Relaxed structures from a DFT study of B on C's site next to Be on C's site in C (Fd-3m)

They can include metastable forms, forms that only their symmetry keeps from distorting, and reference structures, such as a clean host or a free molecule. Many lattices were held, and may come from another functional. Learned potentials proposed many of the starting structures, and made any amorphous part.

A supercell with the defect (1 B, 1 Be and 94 C atoms, net moment 1 μB), relaxed in HSE06:
96
Lattice="-7.1196 3.5598 3.5598 -7.1196 -5.3397 1.7799 0 1.7799 8.8994" pbc="T T T"
C -4.003 -2.223 1.338
C -2.227 -0.445 1.335
C -6.678 -4.896 2.224
C -4.897 -3.115 2.225
C -3.117 -1.328 2.227
C -4.895 0.447 2.227
C -1.338 0.445 2.226
C -7.572 -4.005 3.105
C -5.784 -2.225 3.112
C -7.564 -0.444 3.111
C -4.008 -0.437 3.108
C -5.787 1.334 3.114
C -2.223 1.336 3.116
C -10.236 -3.115 4.007
C -6.691 -3.117 3.992
C -8.462 -1.334 3.997
C -4.896 -1.32 3.99
C -3.117 0.446 4.005
C -6.672 0.461 3.988
C -8.454 2.229 4.009
C -4.895 2.223 4.003
C -11.122 -2.224 4.895
C -7.569 -2.221 4.877
C -3.998 -2.176 4.879
C -9.339 -0.446 4.897
C -5.791 -0.419 4.866
C -2.227 -0.447 4.897
C -7.563 1.338 4.89
C -4.002 1.338 4.895
C -5.787 3.109 4.888
C -6.711 -1.257 5.681
C -8.449 -3.115 5.789
C -10.233 -1.336 5.785
C -3.11 -1.326 5.782
C -1.347 0.431 5.784
C -8.458 0.454 5.783
C -4.896 0.453 5.783
C -6.678 2.224 5.784
C -3.112 2.226 5.785
C -7.578 -4.032 6.684
C -9.339 -2.225 6.674
C -11.124 -0.445 6.673
C -7.565 -0.436 6.661
C -3.987 -0.427 6.678
C -9.347 1.338 6.672
C -5.782 1.336 6.672
C -2.217 1.341 6.676
C -7.574 3.104 6.674
Be -5.938 -2.123 6.798
C -6.715 -3.223 7.632
C -12.019 -1.347 7.554
C -8.447 -1.341 7.56
C -4.781 -1.242 7.642
C -10.226 0.444 7.552
C -6.673 0.449 7.561
C -3.097 0.468 7.57
C -8.461 2.221 7.565
C -4.897 2.226 7.566
C -6.693 3.989 7.564
C -12.962 -0.468 8.435
C -11.124 -2.227 8.454
C -7.567 -2.239 8.466
C -9.341 -0.447 8.452
C -5.779 -0.44 8.456
C -7.565 1.332 8.452
C -4.002 1.34 8.456
C -5.785 3.112 8.454
B -11.879 0.298 9.198
C -10.226 -1.348 9.345
C -6.672 -1.34 9.344
C -8.456 0.442 9.343
C -6.678 2.222 9.345
C -8.455 -3.114 9.352
C -4.889 0.459 9.357
C -3.117 2.228 9.352
C -9.346 -2.227 10.238
C -5.782 -2.226 10.234
C -7.563 -0.447 10.231
C -9.347 1.333 10.233
C -5.787 1.338 10.237
C -7.566 3.109 10.236
C -4.007 3.108 10.242
C -11.116 -0.463 10.285
C -12.017 -1.35 11.142
C -8.459 -1.335 11.121
C -10.228 0.442 11.135
C -6.677 0.444 11.122
C -8.457 2.222 11.123
C -6.673 3.986 11.141
C -12.916 -0.477 12.039
C -9.343 -0.444 12.014
C -11.113 1.334 12.023
C -9.34 3.117 12.016
C -7.563 4.891 12.017
C -12.019 0.442 12.907
C -10.222 2.232 12.92

A supercell with the defect (1 B, 1 Be and 94 C atoms, net moment 1 μB), relaxed in PBEsol:
96
Lattice="-7.1196 3.5598 3.5598 -7.1196 -5.3397 1.7799 0 1.7799 8.8994" pbc="T T T"
C -4.003 -2.223 1.338
C -2.227 -0.446 1.334
C -6.676 -4.896 2.223
C -4.897 -3.115 2.226
C -3.117 -1.329 2.227
C -4.895 0.446 2.227
C -1.337 0.445 2.226
C -7.572 -4.006 3.104
C -5.784 -2.225 3.113
C -7.564 -0.445 3.111
C -4.008 -0.437 3.108
C -5.786 1.335 3.114
C -2.224 1.336 3.116
C -10.235 -3.115 4.007
C -6.69 -3.118 3.992
C -8.463 -1.335 3.996
C -4.895 -1.32 3.99
C -3.116 0.446 4.005
C -6.672 0.461 3.988
C -8.453 2.229 4.009
C -4.894 2.223 4.003
C -11.123 -2.223 4.895
C -7.571 -2.222 4.876
C -4 -2.177 4.882
C -9.338 -0.445 4.898
C -5.791 -0.422 4.867
C -2.227 -0.448 4.897
C -7.562 1.338 4.89
C -4.002 1.338 4.895
C -5.787 3.11 4.889
C -6.715 -1.26 5.678
C -8.449 -3.115 5.788
C -10.233 -1.335 5.786
C -3.11 -1.325 5.783
C -1.347 0.431 5.784
C -8.457 0.454 5.784
C -4.895 0.451 5.784
C -6.677 2.224 5.784
C -3.112 2.226 5.785
C -7.578 -4.032 6.682
C -9.339 -2.225 6.674
C -11.125 -0.444 6.674
C -7.564 -0.438 6.662
C -3.986 -0.428 6.68
C -9.348 1.338 6.673
C -5.782 1.335 6.672
C -2.216 1.341 6.676
C -7.574 3.103 6.673
Be -5.929 -2.118 6.795
C -6.715 -3.225 7.628
C -12.019 -1.344 7.557
C -8.446 -1.341 7.56
C -4.785 -1.253 7.635
C -10.228 0.444 7.554
C -6.671 0.447 7.562
C -3.097 0.467 7.57
C -8.461 2.221 7.565
C -4.897 2.226 7.567
C -6.693 3.989 7.563
C -12.963 -0.467 8.437
C -11.124 -2.225 8.455
C -7.564 -2.237 8.462
C -9.343 -0.447 8.453
C -5.776 -0.441 8.455
C -7.564 1.332 8.452
C -4.002 1.339 8.456
C -5.785 3.111 8.454
B -11.898 0.318 9.22
C -10.226 -1.347 9.346
C -6.671 -1.339 9.343
C -8.456 0.442 9.343
C -6.678 2.222 9.345
C -8.453 -3.115 9.351
C -4.889 0.458 9.357
C -3.116 2.227 9.352
C -9.346 -2.227 10.237
C -5.782 -2.226 10.233
C -7.563 -0.447 10.23
C -9.348 1.333 10.233
C -5.787 1.338 10.237
C -7.565 3.109 10.236
C -4.008 3.108 10.241
C -11.117 -0.462 10.284
C -12.016 -1.35 11.141
C -8.459 -1.335 11.121
C -10.229 0.443 11.136
C -6.677 0.443 11.122
C -8.457 2.222 11.123
C -6.672 3.986 11.14
C -12.915 -0.476 12.037
C -9.343 -0.445 12.013
C -11.112 1.337 12.023
C -9.34 3.117 12.016
C -7.562 4.891 12.017
C -12.018 0.443 12.906
C -10.221 2.231 12.921

A supercell with the defect (1 B, 1 Be and 94 C atoms, net moment 1 μB), relaxed in RPBE:
96
Lattice="-7.1196 3.5598 3.5598 -7.1196 -5.3397 1.7799 0 1.7799 8.8994" pbc="T T T"
C -4.003 -2.224 1.337
C -2.227 -0.446 1.334
C -6.677 -4.896 2.224
C -4.897 -3.115 2.226
C -3.117 -1.329 2.227
C -4.895 0.446 2.227
C -1.337 0.445 2.226
C -7.572 -4.006 3.105
C -5.784 -2.225 3.113
C -7.564 -0.445 3.111
C -4.008 -0.438 3.109
C -5.787 1.335 3.114
C -2.224 1.336 3.116
C -10.235 -3.115 4.007
C -6.69 -3.117 3.992
C -8.463 -1.335 3.997
C -4.895 -1.321 3.991
C -3.116 0.446 4.005
C -6.672 0.461 3.989
C -8.453 2.229 4.009
C -4.894 2.224 4.003
C -11.123 -2.223 4.895
C -7.57 -2.222 4.876
C -4.002 -2.178 4.883
C -9.339 -0.445 4.898
C -5.791 -0.422 4.867
C -2.227 -0.448 4.897
C -7.563 1.338 4.89
C -4.002 1.338 4.895
C -5.787 3.11 4.889
C -6.712 -1.262 5.68
C -8.448 -3.115 5.788
C -10.233 -1.335 5.786
C -3.11 -1.325 5.783
C -1.347 0.431 5.784
C -8.457 0.454 5.784
C -4.895 0.451 5.784
C -6.677 2.224 5.784
C -3.112 2.226 5.785
C -7.578 -4.031 6.682
C -9.339 -2.225 6.674
C -11.125 -0.444 6.675
C -7.564 -0.438 6.662
C -3.987 -0.428 6.679
C -9.348 1.338 6.673
C -5.782 1.335 6.672
C -2.217 1.341 6.676
C -7.574 3.103 6.673
Be -5.927 -2.12 6.793
C -6.713 -3.223 7.626
C -12.019 -1.344 7.558
C -8.446 -1.341 7.56
C -4.787 -1.255 7.633
C -10.228 0.444 7.555
C -6.671 0.447 7.561
C -3.097 0.467 7.57
C -8.461 2.221 7.565
C -4.897 2.226 7.567
C -6.692 3.989 7.564
C -12.962 -0.466 8.438
C -11.124 -2.225 8.455
C -7.564 -2.237 8.461
C -9.343 -0.447 8.453
C -5.776 -0.442 8.455
C -7.564 1.332 8.452
C -4.002 1.339 8.456
C -5.785 3.112 8.454
B -11.898 0.318 9.22
C -10.227 -1.347 9.346
C -6.671 -1.339 9.342
C -8.456 0.442 9.343
C -6.678 2.222 9.345
C -8.453 -3.115 9.351
C -4.889 0.458 9.356
C -3.116 2.227 9.352
C -9.346 -2.226 10.237
C -5.782 -2.226 10.233
C -7.563 -0.447 10.23
C -9.348 1.333 10.233
C -5.787 1.338 10.237
C -7.566 3.109 10.236
C -4.008 3.108 10.241
C -11.119 -0.461 10.283
C -12.016 -1.35 11.141
C -8.459 -1.335 11.121
C -10.229 0.443 11.135
C -6.677 0.443 11.122
C -8.457 2.222 11.123
C -6.672 3.986 11.14
C -12.915 -0.475 12.036
C -9.343 -0.445 12.013
C -11.113 1.337 12.023
C -9.34 3.117 12.016
C -7.562 4.891 12.017
C -12.018 0.443 12.906
C -10.221 2.231 12.921

A supercell with the defect (1 B, 1 Be and 94 C atoms, net moment 1 μB), relaxed in r2SCAN:
96
Lattice="-7.1196 3.5598 3.5598 -7.1196 -5.3397 1.7799 0 1.7799 8.8994" pbc="T T T"
C -4.001 -2.222 1.34
C -2.227 -0.445 1.335
C -6.676 -4.896 2.223
C -4.895 -3.113 2.226
C -3.117 -1.329 2.227
C -4.896 0.448 2.228
C -1.338 0.445 2.225
C -7.573 -4.006 3.105
C -5.786 -2.226 3.113
C -7.566 -0.446 3.11
C -4.008 -0.438 3.11
C -5.784 1.335 3.114
C -2.227 1.335 3.115
C -10.237 -3.114 4.005
C -6.693 -3.117 3.99
C -8.47 -1.337 3.99
C -4.895 -1.322 3.993
C -3.117 0.445 4.006
C -6.676 0.455 3.992
C -8.453 2.227 4.008
C -4.895 2.223 4.004
C -11.124 -2.224 4.895
C -7.584 -2.217 4.869
C -3.994 -2.177 4.881
C -9.338 -0.443 4.901
C -5.791 -0.435 4.875
C -2.225 -0.447 4.896
C -7.563 1.336 4.892
C -4.005 1.333 4.896
C -5.787 3.108 4.889
C -6.741 -1.287 5.679
C -8.459 -3.114 5.784
C -10.234 -1.334 5.785
C -3.107 -1.325 5.784
C -4.895 0.442 5.787
C -1.349 0.432 5.785
C -8.46 0.455 5.783
C -6.675 2.222 5.784
C -3.115 2.225 5.786
C -7.578 -4.024 6.679
C -9.344 -2.226 6.674
C -11.126 -0.445 6.673
C -7.566 -0.442 6.661
C -3.979 -0.43 6.686
C -9.345 1.338 6.67
C -5.782 1.332 6.673
C -2.219 1.34 6.676
C -7.572 3.105 6.674
Be -5.913 -2.065 6.816
C -6.741 -3.221 7.626
C -12.019 -1.346 7.554
C -8.453 -1.339 7.56
C -4.787 -1.282 7.63
C -10.226 0.446 7.554
C -6.667 0.441 7.561
C -3.1 0.461 7.568
C -8.457 2.22 7.563
C -4.895 2.225 7.566
C -6.691 3.991 7.561
C -12.959 -0.46 8.438
C -11.127 -2.226 8.455
C -7.564 -2.234 8.457
C -9.342 -0.447 8.453
C -5.764 -0.438 8.464
C -7.562 1.33 8.451
C -4.001 1.339 8.458
C -5.786 3.113 8.454
B -11.887 0.31 9.209
C -10.227 -1.345 9.346
C -6.667 -1.337 9.344
C -8.452 0.443 9.342
C -6.674 2.222 9.343
C -8.46 -3.118 9.355
C -4.891 0.458 9.358
C -3.117 2.226 9.35
C -9.344 -2.229 10.238
C -5.782 -2.226 10.233
C -7.563 -0.448 10.23
C -9.344 1.332 10.232
C -5.784 1.339 10.239
C -7.565 3.111 10.233
C -4.008 3.11 10.241
C -11.114 -0.457 10.283
C -12.014 -1.347 11.138
C -8.458 -1.336 11.12
C -10.227 0.444 11.136
C -6.675 0.444 11.122
C -8.456 2.223 11.123
C -6.676 3.991 11.137
C -12.908 -0.461 12.025
C -9.346 -0.444 12.012
C -11.096 1.346 12.035
C -9.337 3.117 12.017
C -7.563 4.892 12.015
C -12.013 0.447 12.906
C -10.218 2.227 12.924
